Relaxed structures: amorphous Si76B24 oxynitride with 8% N

A learned potential made each cell by melting and quenching, and DFT then relaxed it at 0 K.

A cell of the glass, with its volume free (B9N5O60Si27), relaxed in r2SCAN+rVV10:
101
Lattice="11.535 0 0 0 11.535 0 0 0 11.535" pbc="T T T"
O 9.12 9.242 0.18
O 1.594 11.03 0.366
O 6.632 1.065 0.53
Si 9.412 3.584 0.656
Si 7.536 5.807 0.671
O 6.503 9.757 0.83
O 8.33 4.558 1.345
Si 8.103 9.77 1.299
O 3.811 10.096 1.538
O 10.167 2.671 1.732
Si 2.353 10.805 1.792
O 8.429 11.279 1.796
O 6.979 6.62 1.947
Si 7.065 0.645 2.025
Si 5.34 9.898 2.019
O 2.652 0.741 2.423
O 8.192 8.817 2.605
O 3.656 5.783 2.738
O 7.453 1.991 2.808
O 5.521 8.531 2.883
O 1.471 9.969 2.89
N 5.926 11.251 2.938
B 1.795 1.651 2.955
Si 6.989 7.807 3.02
O 0.447 1.345 3.056
Si 10.762 2.41 3.206
O 2.224 7.612 3.29
O 2.262 2.878 3.36
B 2.531 6.305 3.377
O 5.61 4.701 3.667
B 4.594 5.612 3.701
O 11.372 3.783 3.808
O 1.758 5.455 4.113
Si 1.582 8.858 4.082
Si 8.037 1.944 4.322
O 9.641 1.899 4.253
Si 1.386 3.908 4.278
O 7.265 7.449 4.576
Si 6.122 11.257 4.658
O 4.389 6.389 4.842
O 0.214 8.457 4.877
O 7.467 0.586 4.993
O 7.423 3.245 5.034
Si 5.97 3.936 5.061
O 4.684 2.951 5.321
O 2.586 9.322 5.292
O 6.3 9.786 5.252
O 4.873 0.364 5.473
O 1.561 3.395 5.81
Si 6.933 8.439 5.842
B 11.242 8.038 6.085
O 1.806 11.449 6.217
O 6.03 5.009 6.281
Si 5.035 6.293 6.326
B 2.466 10.21 6.31
Si 4.699 1.702 6.368
O 11.232 6.707 6.437
O 8.813 5.523 6.651
O 5.825 7.65 6.718
O 8.195 8.844 6.747
B 0.658 3.323 6.83
O 11.134 4.159 6.87
O 10.755 8.945 6.991
O 6 2.047 7.25
Si 10.386 5.542 7.17
O 3.512 1.469 7.44
O 3.9 6.047 7.432
Si 2.435 0.29 7.736
N 2.982 10.165 7.694
O 0.874 2.375 7.787
Si 9.365 9.277 7.765
O 9.453 10.853 8.141
Si 8.25 5.139 8.155
O 7.874 3.568 8.262
Si 6.471 2.817 8.567
B 3.812 6.802 8.584
O 3.007 7.87 8.576
B 0.44 1.503 8.746
B 2.709 9.185 8.714
N 9.831 5.485 8.822
O 7.017 5.964 8.811
N 1.462 0.541 9.145
O 10.676 1.425 9.168
O 5.438 3.917 9.186
O 9.091 8.535 9.177
Si 9.96 11.529 9.529
O 6.702 1.634 9.614
O 4.548 6.43 9.679
Si 5.8 5.401 9.764
O 2.04 9.533 9.864
O 11.098 10.606 10.257
Si 1.186 10.817 10.338
O 8.69 0.19 10.499
Si 10.076 5.807 10.472
O 10.882 7.258 10.61
Si 9.407 8.043 10.689
Si 7.662 1.39 10.858
O 8.595 2.672 11.147
N 8.637 6.574 11.156
O 6.273 5.302 11.306
O 10.485 4.506 11.356

A cell of the glass, with its volume free (B9N5O60Si27), relaxed in r2SCAN+rVV10:
101
Lattice="11.304 0 0 0 11.304 0 0 0 11.304" pbc="T T T"
O 4.175 1.068 0.047
O 10.157 4.258 0.179
O 2.301 2.818 0.548
Si 8.579 8.234 0.45
Si 3.237 11.046 0.502
O 7.384 7.116 0.605
O 0.46 7.574 0.65
Si 6.453 5.795 0.803
O 3.996 9.666 0.91
O 4.865 6.04 1.119
N 6.243 10.9 1.286
O 8.854 0.057 1.718
Si 10.455 4.553 1.757
N 9.609 8.771 1.814
O 2.502 0.099 1.868
Si 2.006 3.414 2.022
O 0.747 4.424 1.982
O 7.134 5.003 2.041
Si 10.839 7.563 2.01
O 10.124 6.103 2.13
Si 5.127 9.877 2.107
Si 7.354 0.485 2.197
O 7.405 2.11 2.301
O 0.033 11.112 2.402
O 3.32 4.266 2.525
Si 4.047 5.753 2.515
Si 9.886 10.365 2.481
O 5.783 8.473 2.609
O 9.617 3.562 2.74
O 2.859 6.841 2.681
Si 1.387 0.552 2.897
O 1.474 2.181 2.965
O 0.522 7.957 3.227
Si 8.358 2.814 3.447
O 4.442 10.585 3.398
Si 6.851 5.281 3.602
N 5.268 6.033 3.722
O 7.092 11.254 3.711
Si 1.977 7.56 3.821
Si 6.096 7.596 3.956
O 9.542 10.4 4.077
N 7.624 6.72 4.181
O 7.418 3.898 4.269
O 1.941 11.296 4.316
O 2.793 8.826 4.382
O 8.875 1.64 4.479
Si 3.26 10.363 4.486
Si 8.389 0.074 4.69
O 1.753 6.592 5.086
O 6.038 8.712 5.158
O 4.92 3.22 5.627
Si 7.9 6.584 5.854
B 5.996 2.587 6.035
O 7.923 10.645 6.042
O 3.867 10.653 5.956
B 3.642 2.863 6.072
O 2.712 3.851 6.055
Si 7.077 9.289 6.314
O 8.988 5.534 6.45
O 6.404 6.044 6.361
O 3.386 1.611 6.473
O 6.921 1.92 6.463
O 8.118 8.053 6.529
Si 1.727 6.671 6.688
B 3.89 0.396 6.832
B 1.66 3.983 6.929
O 1.201 5.226 7.22
O 3.206 6.932 7.281
O 0.653 7.728 7.258
O 1.089 2.936 7.59
O 6.241 9.608 7.631
Si 6.067 5.89 7.92
O 4.403 0.198 8.077
Si 9.14 5.532 8.103
B 4.029 7.683 8.058
O 10.04 6.831 8.35
B 11.228 7.461 8.395
O 3.778 8.977 8.398
O 5.379 4.491 8.469
O 5.221 7.142 8.475
Si 4.996 10.054 8.537
N 7.561 5.549 8.731
O 9.856 4.257 8.806
B 1.344 2.707 8.903
O 2.638 2.421 9.29
O 7.153 2.721 9.386
Si 6.689 4.237 9.455
O 0.468 7.79 9.61
O 0.387 2.748 9.871
B 7.946 1.82 10.036
O 5.52 10.154 10.049
Si 10.222 3.379 10.114
O 9.245 2.108 10.312
O 7.428 0.636 10.399
O 2.099 0.19 10.686
Si 2.789 1.739 10.746
O 9.703 7.577 10.785
B 11.078 7.649 10.776
O 6.444 4.668 10.969
O 7.892 9.465 10.991
Si 6.757 10.614 10.971

A cell of the glass, with its volume free (B8N6O59Si28), relaxed in r2SCAN+rVV10:
101
Lattice="11.2907 0 0 0 11.2907 0 0 0 11.2907" pbc="T T T"
O 5.042 4.463 0.183
O 7.499 3.244 0.333
O 10.034 4.366 0.439
O 0.748 10.6 0.423
O 3.52 2.453 0.707
Si 4.508 8.356 0.694
O 5.44 9.685 0.732
O 7.014 0.545 0.788
O 2.887 0.026 1.092
O 10.831 1.427 1.156
Si 4.632 3.418 1.343
Si 8.712 3.872 1.26
O 5.076 6.984 1.371
O 3.049 8.626 1.412
Si 7.196 2.001 1.452
B 1.642 10.86 1.452
B 2.255 7.706 2.06
O 8.286 5.12 2.2
N 8.672 2.414 2.255
N 5.785 2.468 2.27
O 2.721 6.457 2.373
O 1.004 8.041 2.448
Si 4.306 6.078 2.509
Si 10.13 1.65 2.596
N 4.328 4.387 2.717
O 1.269 10.784 2.781
O 10.112 6.792 3.03
O 10.048 0.201 3.309
O 11.13 2.582 3.467
Si 9.069 5.676 3.51
Si 5.327 3.337 3.706
Si 0.039 7.618 3.688
Si 0.026 10.612 3.829
O 4.953 6.67 3.852
B 11.124 3.77 4.128
O 9.961 4.507 4.212
N 10.782 9.051 4.367
O 6.5 4.117 4.48
O 7.972 6.255 4.554
O 1.013 4.175 4.685
O 0.838 6.788 4.842
O 4.598 2.475 4.884
Si 4.405 6.585 5.355
Si 6.993 5.313 5.45
Si 1.516 5.48 5.506
O 3.138 5.58 5.497
N 0.299 10.875 5.515
O 4.984 11.216 5.479
O 2.551 1.082 5.665
O 3.939 8.085 5.654
B 10.955 9.557 5.733
Si 4.143 1.27 5.861
O 5.723 6.053 6.161
Si 1.628 11.284 6.439
B 5.713 10.612 6.487
O 7.929 4.701 6.593
O 7.003 11.011 6.697
O 8.298 2.068 6.762
O 2.528 9.979 6.774
O 10.577 8.992 6.905
Si 3.708 8.936 6.997
O 10.332 3.643 7.097
O 1.073 5.308 7.062
Si 8.735 3.524 7.318
O 5.137 9.675 7.307
O 4.373 1.369 7.492
Si 7.723 0.828 7.621
O 1.114 0.493 7.868
Si 0.279 4.23 7.964
O 3.282 7.848 8.095
B 10.486 8.698 8.24
O 1.251 3.036 8.438
O 8.899 0.149 8.477
O 6.672 1.435 8.687
O 0.263 8.076 8.834
Si 5.096 1.591 8.948
O 8.377 3.738 8.884
O 9.358 8.971 8.981
Si 1.16 1.55 9.054
O 4.688 3.11 9.293
O 11.003 4.926 9.291
O 6.449 5.099 9.34
O 3.88 5.621 9.393
B 7.775 4.841 9.459
Si 3.312 7.129 9.523
Si 8.725 10.311 9.633
Si 5.022 4.579 9.86
O 2.427 1.272 9.988
O 11.147 1.27 9.95
B 0.542 7.361 9.973
O 8.57 5.747 10.114
O 7.159 10.176 10.062
O 1.85 7.057 10.227
N 4.86 0.563 10.374
O 4.278 8.051 10.421
Si 10.125 5.475 10.523
O 10.865 6.881 10.843
O 9.555 10.772 10.947
Si 6.112 10.867 11.11
Si 3.416 1.029 11.226
Si 10.877 0.353 11.254

A cell of the glass, with its volume free (B9N5O60Si27), relaxed in r2SCAN+rVV10:
101
Lattice="11.3021 0 0 0 11.3021 0 0 0 11.3021" pbc="T T T"
O 10.211 3.35 0.296
Si 0.524 3.332 0.405
Si 8.882 4.246 0.525
Si 3.984 9.631 0.501
O 7.658 3.277 0.95
Si 7.266 1.714 1.034
Si 9.659 9.148 1.01
O 8.016 9.176 1.108
O 0.959 1.957 1.193
O 0.99 4.582 1.334
O 5.288 9.075 1.302
O 10.285 7.687 1.401
O 2.864 10.419 1.36
O 8.463 0.847 1.643
O 9.157 5.255 1.745
O 5.939 1.42 1.916
Si 6.695 9.066 2.093
O 10.196 10.266 2.075
Si 10.016 6.437 2.418
Si 9.457 0.252 2.744
B 0.623 4.555 2.659
Si 0.683 1.811 2.808
O 6.886 7.623 2.83
Si 2.781 10.634 2.966
O 10.443 1.463 3.129
O 11.296 5.69 3.111
Si 5.677 0.481 3.219
N 6.609 10.334 3.25
O 4.102 0.192 3.363
O 0.833 3.374 3.373
N 1.44 0.363 3.492
O 9.092 7.017 3.598
N 2.707 9.083 3.597
B 7.769 7.242 3.81
B 2.962 7.848 3.773
O 3.185 6.567 4.032
O 8.746 11.103 4.129
B 7.601 10.411 4.344
O 6.181 1.388 4.49
B 0.697 11.049 4.532
O 7.371 7.221 5.11
O 1.248 5.488 5.433
N 11.294 10.479 5.433
Si 2.819 5.88 5.495
O 7.41 9.785 5.544
B 5.692 1.388 5.767
O 3.58 4.502 5.974
O 4.937 0.313 6.138
O 0.979 2.898 6.132
Si 7.952 8.352 6.11
O 9.564 8.435 6.179
O 2.306 0.558 6.37
O 3.298 9.5 6.368
Si 10.899 9.292 6.543
O 5.978 2.434 6.586
Si 0.725 4.468 6.576
O 3.164 6.995 6.579
O 0.873 8.273 6.594
O 10.453 4.656 6.83
Si 3.613 11.01 6.795
O 9.68 1.946 7.005
Si 1.766 1.864 7.119
B 3.043 3.948 7.124
Si 2.411 8.338 7.057
O 7.963 4.084 7.22
O 3.198 2.629 7.482
Si 9.45 3.539 7.454
O 7.296 7.938 7.508
Si 6.554 3.424 7.692
N 1.918 4.642 7.84
O 5.523 4.63 8.032
O 10.678 9.77 8.11
O 0.734 1.447 8.304
O 3.751 10.975 8.399
Si 10.426 1.647 8.472
O 2.448 8.422 8.667
O 6.125 0.484 8.83
O 10.009 3.176 8.973
Si 7.152 8.511 8.996
O 6.927 2.679 9.089
O 5.69 9.193 9.122
O 8.235 9.69 9.186
O 4.358 6.727 9.255
Si 5.053 10.672 9.295
O 9.814 0.499 9.416
Si 4.952 5.237 9.433
Si 9.763 10.164 9.384
Si 2.138 4.689 9.547
B 6.705 1.439 9.601
Si 2.998 7.437 9.814
O 3.702 4.301 9.876
O 7.413 7.272 10.002
O 1.94 6.219 10.102
O 1.227 3.58 10.288
B 7.365 5.95 10.355
O 6.164 5.292 10.494
O 8.51 5.241 10.59
O 10.194 9.545 10.825
O 4.543 10.772 10.808
O 7.026 1.119 10.868
O 3.291 8.34 11.113

A cell of the glass, with its volume free (B9N5O60Si27), relaxed in r2SCAN+rVV10:
101
Lattice="11.4947 0 0 0 11.4947 0 0 0 11.4947" pbc="T T T"
O 4.147 3.972 0.032
O 6.081 8.515 0.172
O 3.752 1.286 0.354
Si 3.07 11.293 0.371
Si 5.524 4.556 0.619
Si 9.286 6.496 0.637
Si 9.313 3.297 0.812
O 9.415 4.907 0.787
O 10.813 2.681 0.862
O 1.934 3.041 0.979
O 6.283 11.032 0.974
O 5.384 6.082 1.137
O 7.895 6.974 1.279
O 10.498 7.34 1.286
Si 6.336 7.39 1.324
Si 0.572 3.238 1.734
O 5.976 3.484 1.734
O 2.667 10.917 1.885
O 1.149 8.779 1.973
O 8.501 2.879 2.144
O 0.193 4.778 2.238
Si 11.173 8.275 2.391
Si 6.618 11.14 2.553
Si 7.002 2.763 2.747
O 8.02 10.332 2.729
O 6.052 7.946 2.812
O 10.217 9.494 2.802
Si 2.272 9.634 2.791
B 9.344 10.538 2.923
O 6.675 1.199 2.968
O 3.563 8.7 3.109
O 9.805 0.299 3.253
N 0.445 2.849 3.415
B 11.304 4.176 3.434
O 5.516 10.41 3.493
O 11.463 7.356 3.725
Si 5.065 8.852 3.728
O 6.831 3.539 4.135
O 10.339 4.687 4.226
O 2.099 1.28 4.333
B 0.82 1.791 4.298
N 1.715 10.242 4.269
Si 9.862 0.92 4.748
B 2.058 0.034 4.884
O 9.225 2.388 4.924
B 11.007 7.124 4.904
O 11.433 1.122 5.134
N 5.245 8.326 5.34
O 6.224 5.725 5.405
Si 9.702 3.84 5.473
Si 6.839 4.241 5.57
O 8.014 7.786 5.71
B 1.702 9.9 5.683
O 9.089 11.356 5.67
Si 6.502 7.24 5.894
O 8.37 4.516 6.058
N 10.574 6.929 6.096
O 2.155 11.126 6.222
O 1.326 8.813 6.373
O 10.877 3.796 6.547
O 6.066 3.289 6.615
Si 9.322 7.828 6.717
Si 4.797 8.433 7.032
O 9.814 9.34 7.096
Si 9.054 10.777 7.193
O 6 7.404 7.46
O 3.385 7.809 7.496
O 7.556 10.345 7.606
O 5.902 0.798 7.722
O 4.951 9.885 7.7
Si 1.908 8.357 7.839
Si 5.671 2.378 7.887
O 9.588 0.479 8.136
Si 11.385 3.708 8.075
O 1.271 4.694 8.061
O 8.822 7.108 8.081
O 4.108 2.613 8.198
Si 6.163 10.8 8.261
B 0.637 5.853 8.384
O 1.009 7.136 8.441
B 10.817 1.014 8.593
O 2.876 0.628 8.694
O 10.8 5.387 8.766
O 0.241 11.477 8.765
B 3.16 1.942 8.922
N 11.094 2.357 8.85
O 1.979 9.581 8.867
O 6.604 2.771 9.143
O 8.409 4.69 9.1
Si 9.28 6.032 9.139
Si 1.705 11.134 9.279
O 2.548 2.622 9.949
O 6.268 10.581 9.872
Si 7.549 3.691 10.032
O 9.354 6.79 10.544
O 1.771 11.245 10.906
O 8.517 2.8 10.983
O 6.645 4.651 10.959
Si 5.721 10.06 11.302
O 4.111 10.195 11.296
Si 3.123 2.735 11.444

A cell of the glass, with its volume free (B7N5O57Si27), relaxed in r2SCAN+rVV10:
96
Lattice="11.0951 0 0 0 11.0951 0 0 0 11.0951" pbc="T T T"
O 9.635 6.921 0.183
O 9.632 3.316 0.438
O 5.004 7.118 0.471
Si 8.613 10.325 0.708
O 1.066 8.303 0.904
Si 4.019 5.898 1.041
O 0.422 1.691 1.137
Si 1.289 6.736 1.077
Si 0.54 0.099 1.246
O 10.143 10.544 1.192
B 5.828 6.856 1.573
Si 9.514 6.564 1.736
O 2.657 6.382 1.829
Si 9 3.663 1.878
O 8.601 5.254 1.904
O 0.079 5.963 2.027
O 6.913 7.566 1.959
O 7.827 10.001 2.106
N 5.234 5.688 2.235
O 7.747 2.758 2.344
O 1.349 10.875 2.602
Si 7.788 8.577 2.883
O 10.236 3.602 2.962
N 9.345 7.761 2.972
O 5.34 1.959 3.143
B 4.168 1.314 3.412
Si 0.057 4.811 3.445
O 2.903 1.908 3.54
Si 6.669 2.758 3.583
O 3.95 11.029 3.553
Si 2.324 0.339 3.765
O 1.473 4.35 3.95
Si 5.299 5.478 3.935
N 6.542 4.373 4.256
O 10.457 5.845 4.426
O 7.256 8.713 4.386
O 3.935 4.795 4.456
Si 10.205 7.464 4.479
O 5.407 6.945 4.662
O 0.567 8.176 4.758
O 7.274 2.217 5.023
Si 2.498 4.832 5.134
O 1.622 0 5.157
Si 6.356 7.957 5.514
O 2.09 6.307 5.581
Si 7.251 3.74 5.692
O 9.393 7.633 5.867
O 8.742 4.249 5.984
Si 1.448 7.681 6.088
O 2.444 3.903 6.439
O 5.774 9.16 6.431
O 7.072 6.944 6.579
Si 1.504 0.632 6.687
O 2.693 8.484 6.728
O 3.084 1.171 6.816
N 0.231 1.603 6.941
O 6.348 3.967 7.008
B 9.475 4.278 7.147
Si 9.964 7.042 7.301
O 0.396 7.577 7.333
O 10.139 5.441 7.41
B 2.418 3.889 7.798
O 1.589 10.514 7.82
B 3.573 1.81 7.885
O 9.491 3.256 8.02
Si 5.718 9.46 8.046
Si 10.237 1.781 8.134
Si 2.691 9.382 8.099
Si 7.231 7.017 8.2
O 9.002 0.689 8.312
B 6.247 4.446 8.3
O 4.806 1.512 8.392
O 4.204 9.859 8.382
O 2.855 2.812 8.509
O 2.072 4.967 8.578
N 8.865 7.478 8.575
O 6.766 10.532 8.617
O 6.909 5.54 8.76
O 6.141 8.053 8.771
B 5.673 2.384 8.964
O 5.43 3.739 9.125
Si 7.711 0.581 9.258
O 6.913 1.984 9.313
O 2.263 8.645 9.501
O 10.809 1.78 9.686
O 10.788 8.827 9.835
Si 9.408 8.05 10.092
Si 2.039 4.838 10.195
Si 1.119 9.101 10.536
O 1.242 6.174 10.679
O 1.138 3.669 10.806
O 8.38 9.032 10.839
O 8.063 0.409 10.862
Si 11.026 2.622 11.005
O 3.49 4.899 10.971
O 1.33 10.617 11.039
